Relaxed crystal structures

Bi2WO6 (C2/m), relaxed in HSE06:
{"group": "C2/m", "cell": {"a": 16.253, "b": 3.795, "c": 8.248, "beta": 102.04}, "sites": [["Bi", "4i", 0.1683, 0, 0.0709], ["Bi", "4i", 0.1798, 0, 0.6016], ["W", "4i", 0.4964, 0, 0.2968], ["O", "4i", 0.0065, 0, 0.6835], ["O", "4i", 0.2327, 0, 0.3661], ["O", "4i", 0.2519, 0, 0.8817], ["O", "4i", 0.3936, 0, 0.1592], ["O", "4i", 0.4222, 0, 0.4884], ["O", "4i", 0.4283, 0, 0.8282]]}
